Relaxed structures from a DFT study of Zr substituting for Ni at the Σ3 (111)[1-10] symmetric tilt grain boundary in CsCl-type NiAl

They can include metastable forms and reference structures, such as a clean host or a free molecule. Learned potentials proposed many of the starting structures, and made any amorphous part.

A periodic cell (Al64Ni63Zr), relaxed in r2SCAN:
128
Lattice="11.455 0 0 0 11.455 0 0 0 11.455" pbc="T T T"
Zr -0.001 0 0.001
Ni 2.833 0.002 0
Ni 5.726 0 0.001
Ni 11.451 2.837 0
Ni 2.882 2.884 0
Ni 5.727 2.878 0.001
Ni 8.57 2.884 0.002
Ni 2.876 5.728 0
Ni 5.726 5.728 0.001
Ni 8.577 5.73 0.002
Ni 11.454 5.728 0.001
Ni 0.002 8.619 0.003
Ni 2.882 8.573 0.001
Ni 5.725 8.579 0.001
Ni 8.57 8.573 0.002
Ni 8.62 11.454 0.002
Al 4.314 1.438 1.439
Al 7.138 1.437 1.44
Al 1.436 4.316 1.439
Al 4.303 4.304 1.435
Al 7.15 4.305 1.436
Al 10.016 4.317 1.44
Al 1.437 7.139 1.44
Al 10.016 7.14 1.44
Al 4.302 7.152 1.436
Al 7.15 7.153 1.436
Al 4.314 10.019 1.44
Al 7.137 10.018 1.44
Al 1.547 1.552 1.55
Al 9.903 1.551 1.553
Al 1.549 9.905 1.553
Al 9.902 9.905 1.553
Ni 11.451 0.002 2.833
Ni 2.882 0.002 2.885
Ni 5.726 0.001 2.88
Ni 8.567 0 2.888
Ni 2.91 2.913 2.912
Ni 5.727 2.875 2.876
Ni 8.542 2.913 2.913
Ni 11.453 2.886 2.886
Ni 2.874 5.726 2.876
Ni 5.726 5.728 2.871
Ni 8.579 5.729 2.876
Ni 11.453 5.728 2.88
Ni 2.911 8.543 2.913
Ni 8.541 8.544 2.913
Ni 5.725 8.581 2.876
Ni 11.453 8.571 2.886
Al 1.436 1.437 4.316
Al 4.302 1.435 4.304
Al 7.15 1.436 4.306
Al 10.016 1.439 4.318
Al 1.433 4.304 4.305
Al 4.309 4.309 4.311
Al 7.145 4.31 4.311
Al 10.019 4.304 4.306
Al 4.308 7.146 4.31
Al 7.144 7.146 4.31
Al 1.434 7.152 4.304
Al 10.019 7.152 4.305
Al 1.436 10.019 4.316
Al 4.301 10.022 4.304
Al 7.149 10.021 4.305
Al 10.016 10.019 4.317
Ni 2.877 0.002 5.728
Ni 5.726 0.001 5.729
Ni 8.575 0 5.729
Ni 11.454 0.001 5.729
Ni 2.874 2.875 5.729
Ni 5.727 2.87 5.729
Ni 8.58 2.876 5.73
Ni 11.453 2.878 5.729
Ni 2.869 5.727 5.728
Ni 5.726 5.728 5.729
Ni 8.583 5.73 5.729
Ni 11.454 5.728 5.729
Ni -0.001 8.578 5.728
Ni 2.873 8.581 5.728
Ni 5.725 8.586 5.728
Ni 8.578 8.582 5.729
Al 1.436 1.438 7.14
Al 10.017 1.438 7.141
Al 4.309 4.31 7.147
Al 7.145 4.31 7.147
Al 4.308 7.146 7.146
Al 7.144 7.147 7.147
Al 1.437 10.018 7.139
Al 10.016 10.019 7.141
Al 4.303 1.436 7.152
Al 7.151 1.435 7.153
Al 1.434 4.305 7.152
Al 10.019 4.304 7.153
Al 1.434 7.152 7.152
Al 10.019 7.153 7.152
Al 4.302 10.021 7.152
Al 7.15 10.021 7.153
Ni 2.911 2.913 8.544
Ni 8.542 2.913 8.545
Ni 2.911 8.543 8.544
Ni 8.542 8.543 8.545
Ni 0.001 -0.001 8.624
Ni 2.885 0.002 8.57
Ni 5.726 0 8.578
Ni 8.57 0 8.572
Ni -0.001 2.886 8.571
Ni 5.727 2.876 8.582
Ni -0.001 5.729 8.578
Ni 2.873 5.728 8.581
Ni 5.726 5.729 8.586
Ni 8.578 5.73 8.581
Ni -0.001 8.571 8.571
Ni 5.725 8.581 8.581
Al 1.55 1.552 9.905
Al 9.904 1.551 9.905
Al 1.55 9.905 9.903
Al 9.904 9.904 9.907
Al 4.315 1.439 10.018
Al 7.138 1.437 10.018
Al 1.436 4.317 10.018
Al 4.303 4.304 10.022
Al 7.151 4.304 10.022
Al 10.015 4.317 10.017
Al 1.436 7.139 10.018
Al 10.017 7.14 10.018
Al 4.302 7.152 10.022
Al 7.15 7.153 10.022
Al 4.314 10.019 10.018
Al 7.138 10.019 10.018

A periodic cell (Al64Ni63Zr), relaxed in r2SCAN with the first 20 atoms held:
128
Lattice="8.0999 0 0 4.05 7.0148 0 0 0 27.1272" pbc="T T T"
Al 1.012 0.585 0
Al 5.062 0.585 0
Al 3.037 4.092 0
Al 7.087 4.092 0
Ni 5.062 2.923 1.181
Ni 9.112 2.923 1.181
Ni 7.087 6.43 1.181
Ni 11.137 6.43 1.181
Al 3.037 1.754 1.759
Al 7.087 1.754 1.759
Al 5.062 5.261 1.759
Al 9.112 5.261 1.759
Al 3.037 1.754 25.368
Al 7.087 1.754 25.368
Al 5.062 5.261 25.368
Al 9.112 5.261 25.368
Ni 5.062 2.923 25.946
Ni 9.112 2.923 25.946
Ni 7.087 6.43 25.946
Ni 11.137 6.43 25.946
Ni 1.012 0.586 2.572
Ni 5.063 0.584 2.574
Ni 3.034 4.1 2.568
Ni 7.092 4.099 2.568
Al 5.064 2.93 3.503
Al 9.114 2.922 3.509
Al 7.084 6.441 3.514
Al 11.145 6.441 3.514
Ni 9.115 5.271 4.229
Ni 3.039 1.759 4.266
Ni 7.092 1.759 4.266
Ni 5.065 5.277 4.257
Al 1.016 0.596 5.101
Al 5.066 0.599 5.087
Al 3.044 4.103 5.075
Al 7.088 4.104 5.075
Ni 5.067 2.938 5.929
Ni 9.117 2.922 5.936
Ni 7.083 6.451 5.956
Ni 11.15 6.45 5.958
Al 3.038 1.772 6.744
Al 7.096 1.773 6.745
Al 5.067 5.294 6.737
Al 9.116 5.277 6.657
Ni 3.034 4.144 7.525
Ni 7.099 4.144 7.526
Ni 1.017 0.616 7.623
Ni 5.067 0.587 7.554
Al 5.067 2.928 8.29
Al 9.117 2.934 8.394
Al 7.062 6.487 8.45
Al 11.174 6.488 8.45
Ni 9.119 5.369 9
Ni 3.052 1.826 9.249
Ni 7.084 1.826 9.25
Ni 5.068 5.247 9.213
Al 2.807 4.194 9.939
Al 7.332 4.194 9.939
Al 5.067 0.526 10.034
Al 1.019 0.57 10.071
Zr 5.07 3.222 11.02
Ni 9.119 2.874 11.051
Ni 6.917 6.28 11.132
Ni 11.322 6.282 11.131
Al 9.12 5.282 11.733
Al 2.981 1.628 11.814
Al 7.159 1.627 11.816
Ni 5.07 0.597 12.377
Ni 3.01 4.02 12.376
Ni 7.131 4.018 12.377
Ni 1.02 0.615 12.459
Al 5.07 5.339 12.781
Al 9.122 2.902 13.627
Al 7.274 6.454 13.67
Al 10.966 6.451 13.669
Al 5.07 2.742 13.773
Ni 1.023 0.442 14.764
Ni 5.072 0.534 14.845
Ni 3.097 4.083 14.759
Ni 7.045 4.082 14.759
Al 3.018 1.711 15.419
Al 7.125 1.711 15.417
Al 9.12 5.183 15.402
Al 5.071 5.211 15.554
Ni 5.072 2.861 16.236
Ni 9.121 2.872 16.185
Ni 7.122 6.392 16.232
Ni 11.118 6.391 16.231
Al 1.019 0.544 17.135
Al 3.04 4.048 17.133
Al 7.099 4.049 17.132
Al 5.069 0.548 17.174
Ni 3.043 1.718 17.919
Ni 7.093 1.718 17.918
Ni 9.118 5.226 17.913
Ni 5.068 5.224 17.975
Al 5.068 2.888 18.738
Al 9.117 2.887 18.715
Al 7.094 6.399 18.735
Al 11.142 6.399 18.735
Ni 1.017 0.555 19.582
Ni 5.067 0.553 19.602
Ni 3.036 4.063 19.581
Ni 7.098 4.064 19.582
Al 3.04 1.729 20.389
Al 7.094 1.729 20.389
Al 5.067 5.233 20.408
Al 9.117 5.233 20.39
Ni 5.067 2.893 21.189
Ni 9.117 2.899 21.178
Ni 7.095 6.408 21.189
Ni 11.139 6.408 21.189
Al 1.016 0.566 22.042
Al 3.041 4.074 22.043
Al 7.092 4.074 22.044
Al 5.066 0.566 22.052
Ni 3.039 1.739 22.861
Ni 7.094 1.739 22.861
Ni 5.066 5.248 22.869
Ni 9.116 5.246 22.863
Al 5.065 2.912 23.62
Al 9.115 2.913 23.618
Al 7.091 6.42 23.62
Al 11.139 6.42 23.62
Ni 1.013 0.582 24.558
Ni 5.063 0.581 24.563
Ni 3.038 4.088 24.558
Ni 7.088 4.088 24.558

A periodic cell (Al64Ni63Zr), relaxed in r2SCAN with the first 20 atoms held:
128
Lattice="8.0999 0 0 4.05 7.0148 0 0 0 27.1272" pbc="T T T"
Al 1.012 0.585 0
Al 5.062 0.585 0
Al 3.037 4.092 0
Al 7.087 4.092 0
Ni 5.062 2.923 1.181
Ni 9.112 2.923 1.181
Ni 7.087 6.43 1.181
Ni 11.137 6.43 1.181
Al 3.037 1.754 1.759
Al 7.087 1.754 1.759
Al 5.062 5.261 1.759
Al 9.112 5.261 1.759
Al 3.037 1.754 25.368
Al 7.087 1.754 25.368
Al 5.062 5.261 25.368
Al 9.112 5.261 25.368
Ni 5.062 2.923 25.946
Ni 9.112 2.923 25.946
Ni 7.087 6.43 25.946
Ni 11.137 6.43 25.946
Ni 1.013 0.585 2.574
Ni 5.063 0.584 2.567
Ni 3.037 4.093 2.567
Ni 7.088 4.093 2.566
Al 5.065 2.924 3.508
Al 9.115 2.925 3.511
Al 7.091 6.431 3.511
Al 11.14 6.432 3.511
Ni 3.044 1.757 4.258
Ni 7.088 1.758 4.258
Ni 5.067 5.259 4.258
Ni 9.116 5.263 4.266
Al 1.016 0.587 5.082
Al 5.066 0.586 5.084
Al 3.041 4.094 5.084
Al 7.092 4.094 5.084
Ni 5.068 2.926 5.94
Ni 9.117 2.93 5.949
Ni 7.096 6.43 5.95
Ni 11.139 6.431 5.951
Al 3.042 1.756 6.724
Al 7.092 1.756 6.726
Al 5.067 5.264 6.724
Al 9.117 5.264 6.73
Ni 1.017 0.587 7.535
Ni 5.066 0.574 7.551
Ni 3.032 4.1 7.55
Ni 7.103 4.101 7.553
Al 5.068 2.925 8.378
Al 9.118 2.925 8.422
Al 7.092 6.434 8.422
Al 11.143 6.433 8.422
Ni 3.054 1.763 9.16
Ni 7.081 1.765 9.164
Ni 5.07 5.25 9.161
Ni 9.117 5.265 9.195
Al 1.016 0.588 9.934
Al 5.069 0.564 9.998
Al 3.023 4.107 9.998
Al 7.115 4.107 9.999
Ni 5.072 2.925 10.844
Ni 9.118 2.887 11.055
Ni 7.061 6.453 11.058
Ni 11.177 6.454 11.055
Al 3.18 1.838 11.617
Al 6.959 1.836 11.625
Al 5.067 5.106 11.616
Al 9.119 5.264 11.646
Ni 5.066 0.592 12.39
Ni 3.045 4.095 12.391
Ni 7.089 4.097 12.393
Zr 1.024 0.585 12.68
Al 5.073 2.929 13.575
Al 9.12 3.293 13.665
Al 7.418 6.253 13.667
Al 10.823 6.252 13.661
Ni 5.076 0.593 14.818
Ni 3.052 4.099 14.817
Ni 7.1 4.099 14.818
Ni 1.033 0.595 14.967
Al 3.065 1.769 15.297
Al 7.092 1.767 15.295
Al 5.077 5.257 15.297
Al 9.125 5.266 15.583
Ni 5.076 2.93 16.169
Ni 9.126 2.868 16.218
Ni 7.049 6.468 16.219
Ni 11.204 6.468 16.211
Al 5.073 0.574 17.144
Al 3.034 4.106 17.143
Al 7.11 4.104 17.143
Al 1.02 0.588 17.277
Ni 3.054 1.763 17.849
Ni 7.088 1.763 17.848
Ni 5.071 5.257 17.849
Ni 9.119 5.265 18.032
Al 5.07 2.927 18.702
Al 9.12 2.917 18.736
Al 7.086 6.439 18.736
Al 11.153 6.439 18.734
Ni 5.067 0.591 19.574
Ni 3.045 4.093 19.573
Ni 7.09 4.093 19.573
Ni 1.017 0.587 19.664
Al 3.047 1.759 20.373
Al 7.089 1.759 20.372
Al 5.068 5.26 20.372
Al 9.118 5.264 20.424
Ni 5.069 2.926 21.155
Ni 9.118 2.917 21.195
Ni 7.086 6.438 21.195
Ni 11.151 6.438 21.194
Al 5.067 0.593 22.039
Al 3.047 4.092 22.038
Al 7.088 4.092 22.038
Al 1.017 0.587 22.07
Ni 3.043 1.757 22.864
Ni 7.09 1.758 22.863
Ni 5.067 5.261 22.863
Ni 9.117 5.264 22.86
Al 5.065 2.925 23.611
Al 9.116 2.927 23.621
Al 7.092 6.431 23.622
Al 11.139 6.431 23.621
Ni 1.013 0.585 24.566
Ni 5.062 0.588 24.557
Ni 3.04 4.091 24.557
Ni 7.086 4.091 24.556

A periodic cell (Al64Ni63Zr), relaxed in r2SCAN with the first 20 atoms held:
128
Lattice="8.0999 0 0 4.05 7.0148 0 0 0 27.1272" pbc="T T T"
Al 1.012 0.585 0
Al 5.062 0.585 0
Al 3.037 4.092 0
Al 7.087 4.092 0
Ni 5.062 2.923 1.181
Ni 9.112 2.923 1.181
Ni 7.087 6.43 1.181
Ni 11.137 6.43 1.181
Al 3.037 1.754 1.759
Al 7.087 1.754 1.759
Al 5.062 5.261 1.759
Al 9.112 5.261 1.759
Al 3.037 1.754 25.368
Al 7.087 1.754 25.368
Al 5.062 5.261 25.368
Al 9.112 5.261 25.368
Ni 5.062 2.923 25.946
Ni 9.112 2.923 25.946
Ni 7.087 6.43 25.946
Ni 11.137 6.43 25.946
Ni 1.012 0.585 2.575
Ni 5.063 0.579 2.571
Ni 3.033 4.096 2.572
Ni 7.093 4.096 2.571
Al 5.065 2.924 3.505
Al 9.115 2.917 3.515
Al 7.083 6.436 3.515
Al 11.146 6.436 3.516
Ni 9.116 5.263 4.232
Ni 3.035 1.753 4.274
Ni 7.096 1.752 4.273
Ni 5.065 5.27 4.273
Al 1.016 0.587 5.11
Al 5.066 0.59 5.084
Al 3.044 4.093 5.084
Al 7.089 4.093 5.084
Ni 5.067 2.926 5.931
Ni 9.117 2.909 5.956
Ni 7.078 6.442 5.956
Ni 11.156 6.441 5.958
Al 9.116 5.264 6.656
Al 3.035 1.753 6.764
Al 7.101 1.753 6.766
Al 5.068 5.274 6.766
Ni 5.069 0.562 7.537
Ni 3.021 4.109 7.537
Ni 7.114 4.108 7.537
Ni 1.019 0.589 7.644
Al 5.067 2.926 8.273
Al 9.118 2.892 8.435
Al 7.063 6.451 8.435
Al 11.175 6.453 8.437
Ni 9.123 5.268 8.993
Ni 3.068 1.772 9.315
Ni 7.068 1.773 9.319
Ni 5.069 5.236 9.319
Al 5.067 0.386 9.979
Al 2.867 4.196 9.979
Al 7.277 4.202 9.976
Al 1.019 0.589 10.103
Zr 5.079 2.934 10.982
Ni 9.115 2.896 11.062
Ni 7.065 6.446 11.062
Ni 11.175 6.451 11.059
Al 9.122 5.267 11.794
Al 2.93 1.692 12.015
Al 7.215 1.688 12.043
Al 5.069 5.405 12.046
Ni 5.071 0.612 12.364
Ni 3.065 4.086 12.364
Ni 7.078 4.087 12.365
Ni 1.026 0.593 12.507
Al 9.126 2.998 13.652
Al 7.16 6.404 13.652
Al 11.08 6.398 13.653
Al 5.066 2.925 13.76
Ni 1.021 0.589 14.8
Ni 5.073 0.585 14.784
Ni 3.043 4.101 14.784
Ni 7.098 4.098 14.781
Al 3.037 1.754 15.409
Al 7.105 1.754 15.408
Al 5.071 5.276 15.408
Al 9.119 5.265 15.4
Ni 5.072 2.928 16.212
Ni 9.121 2.933 16.209
Ni 7.1 6.433 16.209
Ni 11.14 6.432 16.209
Al 1.019 0.588 17.141
Al 5.068 0.589 17.134
Al 3.044 4.095 17.134
Al 7.094 4.096 17.133
Ni 3.044 1.757 17.909
Ni 7.091 1.757 17.908
Ni 5.067 5.263 17.908
Ni 9.118 5.264 17.908
Al 5.067 2.926 18.723
Al 9.117 2.924 18.72
Al 7.09 6.434 18.72
Al 11.144 6.434 18.72
Ni 1.016 0.587 19.581
Ni 5.067 0.583 19.577
Ni 3.038 4.097 19.577
Ni 7.096 4.097 19.578
Al 3.042 1.757 20.381
Al 7.091 1.757 20.38
Al 5.067 5.263 20.381
Al 9.117 5.264 20.384
Ni 5.067 2.926 21.18
Ni 9.117 2.925 21.179
Ni 7.091 6.433 21.179
Ni 11.143 6.433 21.179
Al 1.016 0.587 22.038
Al 5.066 0.587 22.039
Al 3.041 4.095 22.039
Al 7.091 4.094 22.039
Ni 3.04 1.755 22.857
Ni 7.092 1.755 22.856
Ni 5.066 5.265 22.857
Ni 9.116 5.264 22.858
Al 5.065 2.925 23.616
Al 9.114 2.926 23.616
Al 7.091 6.431 23.616
Al 11.139 6.431 23.616
Ni 1.013 0.585 24.556
Ni 5.062 0.586 24.557
Ni 3.038 4.092 24.556
Ni 7.087 4.092 24.557

A slab (Al64Ni63Zr), relaxed in r2SCAN with the first 20 atoms held:
128
Lattice="8.0999 0 0 4.05 7.0148 0 0 0 38.69" pbc="T T F"
Al 3.035 1.76 18.097
Al 7.085 1.76 18.097
Al 5.06 5.267 18.097
Al 9.11 5.267 18.097
Ni 5.06 2.929 18.69
Ni 9.11 2.929 18.69
Ni 7.085 6.436 18.69
Ni 11.135 6.436 18.69
Al 1.01 0.59 19.867
Al 5.06 0.59 19.867
Al 3.035 4.098 19.867
Al 7.085 4.098 19.867
Ni 5.06 2.929 21.057
Ni 9.11 2.929 21.057
Ni 7.085 6.436 21.057
Ni 11.135 6.436 21.057
Al 3.035 1.76 21.625
Al 7.085 1.76 21.625
Al 5.06 5.267 21.625
Al 9.11 5.267 21.625
Al 5.061 2.925 6.524
Al 9.111 2.924 6.524
Al 7.085 6.432 6.524
Al 11.136 6.432 6.524
Ni 1.011 0.583 7.367
Ni 5.061 0.583 7.367
Ni 3.036 4.09 7.367
Ni 7.085 4.09 7.367
Al 3.036 1.753 8.041
Al 7.086 1.753 8.041
Al 5.061 5.26 8.041
Al 9.111 5.26 8.04
Ni 5.061 2.921 8.956
Ni 9.111 2.921 8.956
Ni 7.085 6.429 8.956
Ni 11.136 6.429 8.956
Al 1.01 0.585 9.782
Al 5.061 0.585 9.782
Al 3.036 4.092 9.782
Al 7.086 4.092 9.782
Ni 3.036 1.755 10.592
Ni 7.085 1.755 10.592
Ni 5.061 5.262 10.592
Ni 9.111 5.262 10.591
Al 5.061 2.924 11.423
Al 9.11 2.924 11.423
Al 7.085 6.431 11.423
Al 11.135 6.431 11.423
Ni 1.01 0.589 12.27
Ni 5.06 0.589 12.27
Ni 3.036 4.096 12.27
Ni 7.085 4.096 12.27
Al 3.035 1.757 13.083
Al 7.085 1.757 13.083
Al 5.06 5.264 13.083
Al 9.11 5.264 13.083
Ni 5.06 2.925 13.886
Ni 9.11 2.925 13.886
Ni 7.085 6.432 13.886
Ni 11.135 6.432 13.886
Al 1.01 0.588 14.751
Al 5.06 0.588 14.751
Al 3.035 4.095 14.751
Al 7.085 4.095 14.751
Ni 3.035 1.757 15.568
Ni 7.085 1.757 15.568
Ni 5.06 5.264 15.568
Ni 9.11 5.265 15.568
Al 5.06 2.927 16.342
Al 9.11 2.927 16.342
Al 7.085 6.434 16.342
Al 11.135 6.434 16.342
Ni 1.01 0.59 17.282
Ni 5.06 0.59 17.283
Ni 3.035 4.098 17.283
Ni 7.085 4.098 17.283
Ni 1.01 0.59 22.466
Ni 5.06 0.588 22.457
Ni 3.033 4.099 22.458
Ni 7.087 4.099 22.458
Al 5.06 2.927 23.394
Al 9.11 2.926 23.401
Al 7.084 6.435 23.401
Al 11.136 6.435 23.401
Ni 9.11 5.265 24.149
Ni 3.035 1.758 24.152
Ni 7.085 1.758 24.152
Ni 5.06 5.266 24.152
Al 1.01 0.589 25.004
Al 5.06 0.588 24.987
Al 3.034 4.097 24.988
Al 7.086 4.097 24.988
Ni 5.06 2.928 25.83
Ni 9.11 2.93 25.855
Ni 7.088 6.434 25.855
Ni 11.132 6.433 25.855
Al 3.033 1.757 26.642
Al 7.087 1.757 26.642
Al 5.06 5.268 26.642
Al 9.11 5.265 26.646
Ni 1.01 0.59 27.508
Ni 5.06 0.568 27.466
Ni 3.017 4.106 27.467
Ni 7.103 4.106 27.467
Al 5.06 2.927 28.274
Al 9.11 2.924 28.355
Al 7.081 6.437 28.353
Al 11.139 6.437 28.353
Ni 3.045 1.764 29.101
Ni 7.075 1.764 29.101
Ni 5.06 5.254 29.101
Ni 9.11 5.266 29.139
Al 5.06 0.561 29.927
Al 3.009 4.111 29.928
Al 7.11 4.112 29.928
Al 1.01 0.59 29.964
Ni 5.06 2.929 30.681
Ni 9.11 2.873 30.994
Ni 7.04 6.462 30.987
Ni 11.179 6.462 30.987
Al 3.174 1.839 31.586
Al 6.945 1.839 31.586
Al 5.06 5.109 31.587
Al 9.11 5.265 31.685
Ni 5.06 0.558 32.233
Ni 3.009 4.112 32.233
Ni 7.11 4.112 32.233
Zr 1.01 0.594 32.739

A slab (Al64Ni63Zr), relaxed in r2SCAN with the first 20 atoms held:
128
Lattice="8.0999 0 0 4.05 7.0148 0 0 0 38.69" pbc="T T F"
Al 3.035 1.76 18.097
Al 7.085 1.76 18.097
Al 5.06 5.267 18.097
Al 9.11 5.267 18.097
Ni 5.06 2.929 18.69
Ni 9.11 2.929 18.69
Ni 7.085 6.436 18.69
Ni 11.135 6.436 18.69
Al 1.01 0.59 19.867
Al 5.06 0.59 19.867
Al 3.035 4.098 19.867
Al 7.085 4.098 19.867
Ni 5.06 2.929 21.057
Ni 9.11 2.929 21.057
Ni 7.085 6.436 21.057
Ni 11.135 6.436 21.057
Al 3.035 1.76 21.625
Al 7.085 1.76 21.625
Al 5.06 5.267 21.625
Al 9.11 5.267 21.625
Al 9.108 3.43 6.331
Al 7.51 6.18 6.338
Al 10.711 6.183 6.34
Zr 1.012 0.595 6.507
Al 5.059 2.921 6.56
Ni 5.058 0.634 7.385
Ni 3.077 4.062 7.385
Ni 7.04 4.062 7.385
Al 3.042 1.755 8.12
Al 7.077 1.754 8.117
Al 5.059 5.254 8.108
Al 9.109 5.263 8.248
Ni 9.109 2.901 8.869
Ni 7.063 6.437 8.872
Ni 11.155 6.438 8.874
Ni 5.06 2.922 8.975
Al 1.009 0.586 9.686
Al 5.059 0.576 9.798
Al 3.027 4.096 9.799
Al 7.091 4.096 9.799
Ni 3.035 1.755 10.61
Ni 7.084 1.755 10.608
Ni 5.059 5.264 10.604
Ni 9.109 5.262 10.651
Al 5.06 2.926 11.438
Al 9.109 2.915 11.399
Al 7.075 6.436 11.399
Al 11.143 6.436 11.4
Ni 1.009 0.589 12.24
Ni 5.059 0.586 12.271
Ni 3.033 4.096 12.273
Ni 7.086 4.096 12.273
Al 3.031 1.754 13.086
Al 7.088 1.754 13.085
Al 5.059 5.269 13.085
Al 9.109 5.264 13.1
Ni 5.059 2.926 13.888
Ni 9.109 2.924 13.884
Ni 7.083 6.433 13.885
Ni 11.135 6.434 13.884
Al 1.009 0.588 14.739
Al 5.059 0.589 14.749
Al 3.035 4.095 14.75
Al 7.084 4.095 14.75
Ni 3.034 1.756 15.571
Ni 7.085 1.756 15.571
Ni 5.06 5.265 15.57
Ni 9.11 5.265 15.576
Al 5.06 2.927 16.342
Al 9.11 2.925 16.34
Al 7.083 6.435 16.341
Al 11.136 6.435 16.341
Ni 1.01 0.591 17.279
Ni 5.06 0.59 17.279
Ni 3.035 4.098 17.279
Ni 7.085 4.098 17.279
Ni 1.01 0.59 22.461
Ni 5.06 0.59 22.462
Ni 3.035 4.097 22.462
Ni 7.085 4.097 22.462
Al 5.06 2.926 23.397
Al 9.11 2.926 23.397
Al 7.085 6.434 23.397
Al 11.135 6.434 23.397
Ni 3.035 1.756 24.157
Ni 7.085 1.756 24.157
Ni 5.06 5.264 24.157
Ni 9.11 5.264 24.157
Al 1.01 0.587 24.991
Al 5.06 0.587 24.991
Al 3.035 4.094 24.991
Al 7.085 4.094 24.991
Ni 5.06 2.925 25.845
Ni 9.11 2.925 25.845
Ni 7.085 6.433 25.845
Ni 11.135 6.433 25.845
Al 3.035 1.755 26.654
Al 7.085 1.755 26.654
Al 5.06 5.262 26.654
Al 9.11 5.263 26.654
Ni 1.01 0.586 27.467
Ni 5.06 0.586 27.467
Ni 3.035 4.093 27.467
Ni 7.085 4.093 27.467
Al 5.06 2.925 28.331
Al 9.11 2.925 28.331
Al 7.085 6.432 28.331
Al 11.135 6.432 28.331
Ni 3.035 1.755 29.136
Ni 7.085 1.755 29.136
Ni 5.06 5.262 29.136
Ni 9.11 5.262 29.136
Al 1.01 0.586 29.916
Al 5.06 0.586 29.916
Al 3.035 4.093 29.916
Al 7.085 4.093 29.916
Ni 5.06 2.923 30.858
Ni 9.11 2.923 30.858
Ni 7.085 6.431 30.858
Ni 11.135 6.431 30.858
Al 3.035 1.754 31.673
Al 7.085 1.754 31.673
Al 5.06 5.261 31.673
Al 9.11 5.261 31.673
Ni 1.01 0.585 32.183
Ni 5.06 0.585 32.183
Ni 3.035 4.092 32.183
Ni 7.085 4.092 32.183

A slab (Al64Ni63Zr), relaxed in r2SCAN with the first 20 atoms held:
128
Lattice="8.0999 0 0 4.05 7.0148 0 0 0 38.69" pbc="T T F"
Al 3.035 1.76 18.097
Al 7.085 1.76 18.097
Al 5.06 5.267 18.097
Al 9.11 5.267 18.097
Ni 5.06 2.929 18.69
Ni 9.11 2.929 18.69
Ni 7.085 6.436 18.69
Ni 11.135 6.436 18.69
Al 1.01 0.59 19.867
Al 5.06 0.59 19.867
Al 3.035 4.098 19.867
Al 7.085 4.098 19.867
Ni 5.06 2.929 21.057
Ni 9.11 2.929 21.057
Ni 7.085 6.436 21.057
Ni 11.135 6.436 21.057
Al 3.035 1.76 21.625
Al 7.085 1.76 21.625
Al 5.06 5.267 21.625
Al 9.11 5.267 21.625
Al 5.059 2.924 6.524
Al 9.109 2.924 6.524
Al 7.084 6.432 6.524
Al 11.134 6.432 6.524
Ni 1.009 0.583 7.368
Ni 5.059 0.583 7.368
Ni 3.034 4.09 7.368
Ni 7.084 4.09 7.368
Al 3.034 1.753 8.041
Al 7.084 1.753 8.041
Al 5.059 5.26 8.041
Al 9.109 5.26 8.041
Ni 5.059 2.921 8.957
Ni 9.109 2.921 8.957
Ni 7.084 6.429 8.957
Ni 11.134 6.429 8.957
Al 1.009 0.584 9.782
Al 5.059 0.585 9.782
Al 3.034 4.092 9.782
Al 7.084 4.092 9.782
Ni 3.034 1.755 10.592
Ni 7.084 1.755 10.592
Ni 5.059 5.262 10.592
Ni 9.11 5.262 10.592
Al 5.06 2.924 11.423
Al 9.109 2.924 11.423
Al 7.085 6.431 11.423
Al 11.134 6.431 11.423
Ni 1.01 0.588 12.27
Ni 5.059 0.588 12.271
Ni 3.034 4.096 12.271
Ni 7.085 4.096 12.271
Al 3.034 1.756 13.084
Al 7.085 1.756 13.084
Al 5.06 5.264 13.084
Al 9.109 5.264 13.084
Ni 5.059 2.925 13.886
Ni 9.109 2.925 13.887
Ni 7.084 6.432 13.886
Ni 11.134 6.432 13.886
Al 1.01 0.588 14.751
Al 5.06 0.588 14.751
Al 3.035 4.095 14.751
Al 7.084 4.095 14.751
Ni 3.034 1.757 15.568
Ni 7.085 1.757 15.568
Ni 5.06 5.264 15.568
Ni 9.11 5.264 15.57
Al 5.06 2.927 16.342
Al 9.11 2.926 16.342
Al 7.084 6.435 16.342
Al 11.135 6.434 16.342
Ni 1.01 0.59 17.283
Ni 5.06 0.59 17.284
Ni 3.035 4.098 17.283
Ni 7.085 4.098 17.283
Ni 1.01 0.59 22.462
Ni 5.06 0.587 22.458
Ni 3.033 4.099 22.459
Ni 7.087 4.099 22.458
Al 5.06 2.927 23.404
Al 9.11 2.92 23.397
Al 7.079 6.438 23.397
Al 11.141 6.438 23.397
Ni 9.11 5.264 24.113
Ni 3.027 1.753 24.166
Ni 7.093 1.753 24.166
Ni 5.06 5.274 24.165
Al 1.01 0.589 25.018
Al 5.06 0.595 24.976
Al 3.041 4.093 24.977
Al 7.079 4.093 24.977
Ni 9.11 2.913 25.841
Ni 7.072 6.442 25.841
Ni 11.148 6.442 25.841
Ni 5.06 2.927 25.872
Al 9.11 5.266 26.571
Al 3.029 1.755 26.683
Al 7.09 1.755 26.683
Al 5.06 5.272 26.683
Ni 5.06 0.561 27.423
Ni 3.01 4.11 27.421
Ni 7.11 4.11 27.422
Ni 1.01 0.589 27.572
Al 5.06 2.928 28.3
Al 9.11 2.893 28.336
Al 7.056 6.45 28.336
Al 11.164 6.45 28.336
Ni 9.11 5.264 28.959
Ni 3.029 1.753 29.264
Ni 7.09 1.753 29.264
Ni 5.06 5.27 29.266
Al 5.06 0.467 29.84
Al 2.93 4.155 29.839
Al 7.19 4.155 29.839
Al 1.01 0.589 30.084
Ni 9.11 2.926 30.909
Ni 7.084 6.433 30.909
Ni 11.136 6.433 30.909
Zr 5.06 2.927 31.156
Al 9.11 5.265 31.556
Al 2.864 1.658 31.982
Al 7.255 1.658 31.982
Al 5.06 5.463 31.985
Ni 5.059 0.583 32.149
Ni 3.03 4.098 32.15
Ni 7.09 4.098 32.15
Ni 1.01 0.59 32.536
